Relaxed surfaces of Sc5As4Te (Immm)

Miller indices refer to the conventional cell with roughly a = 3.9 Å, b = 5.6 Å, c = 19.7 Å. A slab's termination, or an adsorbate's site, needn't be the most stable one. Unless it was free, the lattice is the bulk crystal's, which may come from another functional.

A (010) slab (12 As, 15 Sc and 3 Te atoms), relaxed in RPBE:
30
Lattice="3.9595 0 0 0 19.9021 0 0 0 20.5378" pbc="T T F"
Te 1.98 9.951 7.146
As 1.98 1.967 7.382
As 1.98 5.874 7.381
As 1.98 14.028 7.381
As 1.98 17.935 7.382
Sc 0 0 7.459
Sc 0 3.906 7.616
Sc 0 7.691 7.643
Sc 0 12.211 7.643
Sc 0 15.996 7.616
Te 0 0 10.269
Sc 1.98 2.191 10.269
As 0 4.031 10.269
Sc 1.98 5.983 10.269
As 0 7.98 10.269
Sc 1.98 9.951 10.269
As 0 11.922 10.269
Sc 1.98 13.919 10.269
As 0 15.871 10.269
Sc 1.98 17.711 10.269
Sc 0 3.906 12.922
Sc 0 7.691 12.895
Sc 0 12.211 12.895
Sc 0 15.996 12.922
Sc 0 0 13.079
As 1.98 1.967 13.156
As 1.98 5.874 13.157
As 1.98 14.028 13.157
As 1.98 17.935 13.156
Te 1.98 9.951 13.392

A (010) slab with N added as an adsorbate (24 As, 1 N, 30 Sc and 6 Te atoms), relaxed in RPBE with the first 40 atoms held:
61
Lattice="7.919 0 0 0 19.9021 0 0 0 20.5378" pbc="T T F"
Te 1.98 9.951 5.896
Te 5.939 9.951 5.896
As 1.98 1.967 6.132
As 5.939 1.967 6.132
As 1.98 5.874 6.131
As 5.939 5.874 6.131
As 1.98 14.028 6.131
As 5.939 14.028 6.131
As 1.98 17.935 6.132
As 5.939 17.935 6.132
Sc 0 0 6.209
Sc 3.96 0 6.209
Sc 0 3.906 6.366
Sc 3.96 3.906 6.366
Sc 0 7.691 6.393
Sc 3.96 7.691 6.393
Sc 0 12.211 6.393
Sc 3.96 12.211 6.393
Sc 0 15.996 6.366
Sc 3.96 15.996 6.366
Te 0 0 9.019
Te 3.96 0 9.019
Sc 1.98 2.191 9.019
Sc 5.939 2.191 9.019
As 0 4.031 9.019
As 3.96 4.031 9.019
Sc 1.98 5.983 9.019
Sc 5.939 5.983 9.019
As 0 7.98 9.019
As 3.96 7.98 9.019
Sc 1.98 9.951 9.019
Sc 5.939 9.951 9.019
As 0 11.922 9.019
As 3.96 11.922 9.019
Sc 1.98 13.919 9.019
Sc 5.939 13.919 9.019
As 0 15.871 9.019
As 3.96 15.871 9.019
Sc 1.98 17.711 9.019
Sc 5.939 17.711 9.019
Sc 3.99 12.266 11.644
Sc 7.889 12.266 11.644
Sc 4.088 3.82 11.675
Sc 7.79 3.82 11.675
Sc 0.004 16.009 11.671
Sc 3.955 16.009 11.671
Sc 0.191 7.68 11.788
Sc 3.768 7.68 11.788
Sc 0.025 19.865 11.83
Sc 3.935 19.865 11.83
As 1.98 1.935 11.864
As 5.939 1.867 11.932
As 1.98 5.517 11.865
As 5.939 5.873 11.904
As 1.98 14.07 11.882
As 5.939 14.081 11.918
As 1.98 17.925 11.916
As 5.939 17.928 11.895
Te 5.939 9.944 12.098
Te 1.98 10.213 12.068
N 1.98 7.262 12.634

A (010) slab with N added as an adsorbate (24 As, 1 N, 30 Sc and 6 Te atoms), relaxed in RPBE with the first 40 atoms held:
61
Lattice="7.919 0 0 0 19.9021 0 0 0 20.5378" pbc="T T F"
Te 1.98 9.951 5.896
Te 5.939 9.951 5.896
As 1.98 1.967 6.132
As 5.939 1.967 6.132
As 1.98 5.874 6.131
As 5.939 5.874 6.131
As 1.98 14.028 6.131
As 5.939 14.028 6.131
As 1.98 17.935 6.132
As 5.939 17.935 6.132
Sc 0 0 6.209
Sc 3.96 0 6.209
Sc 0 3.906 6.366
Sc 3.96 3.906 6.366
Sc 0 7.691 6.393
Sc 3.96 7.691 6.393
Sc 0 12.211 6.393
Sc 3.96 12.211 6.393
Sc 0 15.996 6.366
Sc 3.96 15.996 6.366
Te 0 0 9.019
Te 3.96 0 9.019
Sc 1.98 2.191 9.019
Sc 5.939 2.191 9.019
As 0 4.031 9.019
As 3.96 4.031 9.019
Sc 1.98 5.983 9.019
Sc 5.939 5.983 9.019
As 0 7.98 9.019
As 3.96 7.98 9.019
Sc 1.98 9.951 9.019
Sc 5.939 9.951 9.019
As 0 11.922 9.019
As 3.96 11.922 9.019
Sc 1.98 13.919 9.019
Sc 5.939 13.919 9.019
As 0 15.871 9.019
As 3.96 15.871 9.019
Sc 1.98 17.711 9.019
Sc 5.939 17.711 9.019
Sc 0 7.672 11.646
Sc 3.96 7.691 11.648
Sc 0 3.91 11.67
Sc 3.96 3.911 11.671
Sc 3.96 12.085 11.658
Sc 0 12.284 11.743
Sc 3.96 16.102 11.682
Sc 0 0.023 11.836
Sc 3.96 0.013 11.836
Sc 0 15.917 11.758
As 1.981 1.985 11.902
As 5.938 1.985 11.902
As 1.983 5.871 11.904
As 5.936 5.871 11.904
As 2.153 14.043 11.855
As 5.766 14.043 11.855
As 1.973 17.984 11.903
As 5.946 17.984 11.903
Te 1.964 9.915 12.148
Te 5.955 9.915 12.148
N 0 14.07 12.619

A (010) slab (24 As, 30 Sc and 6 Te atoms), relaxed in RPBE with the first 40 atoms held:
60
Lattice="7.919 0 0 0 19.9021 0 0 0 20.5378" pbc="T T F"
Te 1.98 9.951 5.896
Te 5.939 9.951 5.896
As 1.98 1.967 6.132
As 5.939 1.967 6.132
As 1.98 5.874 6.131
As 5.939 5.874 6.131
As 1.98 14.028 6.131
As 5.939 14.028 6.131
As 1.98 17.935 6.132
As 5.939 17.935 6.132
Sc 0 0 6.209
Sc 3.96 0 6.209
Sc 0 3.906 6.366
Sc 3.96 3.906 6.366
Sc 0 7.691 6.393
Sc 3.96 7.691 6.393
Sc 0 12.211 6.393
Sc 3.96 12.211 6.393
Sc 0 15.996 6.366
Sc 3.96 15.996 6.366
Te 0 0 9.019
Te 3.96 0 9.019
Sc 1.98 2.191 9.019
Sc 5.939 2.191 9.019
As 0 4.031 9.019
As 3.96 4.031 9.019
Sc 1.98 5.983 9.019
Sc 5.939 5.983 9.019
As 0 7.98 9.019
As 3.96 7.98 9.019
Sc 1.98 9.951 9.019
Sc 5.939 9.951 9.019
As 0 11.922 9.019
As 3.96 11.922 9.019
Sc 1.98 13.919 9.019
Sc 5.939 13.919 9.019
As 0 15.871 9.019
As 3.96 15.871 9.019
Sc 1.98 17.711 9.019
Sc 5.939 17.711 9.019
Sc -0.001 7.689 11.645
Sc 3.96 7.689 11.645
Sc 0 12.212 11.645
Sc 3.959 12.212 11.645
Sc 0.001 3.905 11.671
Sc 3.959 3.905 11.671
Sc 0 15.996 11.672
Sc 3.96 15.996 11.672
Sc 0 -0.001 11.832
Sc 3.96 -0.001 11.832
As 1.98 1.967 11.905
As 5.939 1.967 11.906
As 1.98 5.874 11.905
As 5.939 5.873 11.904
As 1.98 14.028 11.905
As 5.939 14.028 11.905
As 1.98 17.934 11.906
As 5.939 17.935 11.906
Te 1.98 9.95 12.137
Te 5.939 9.951 12.134
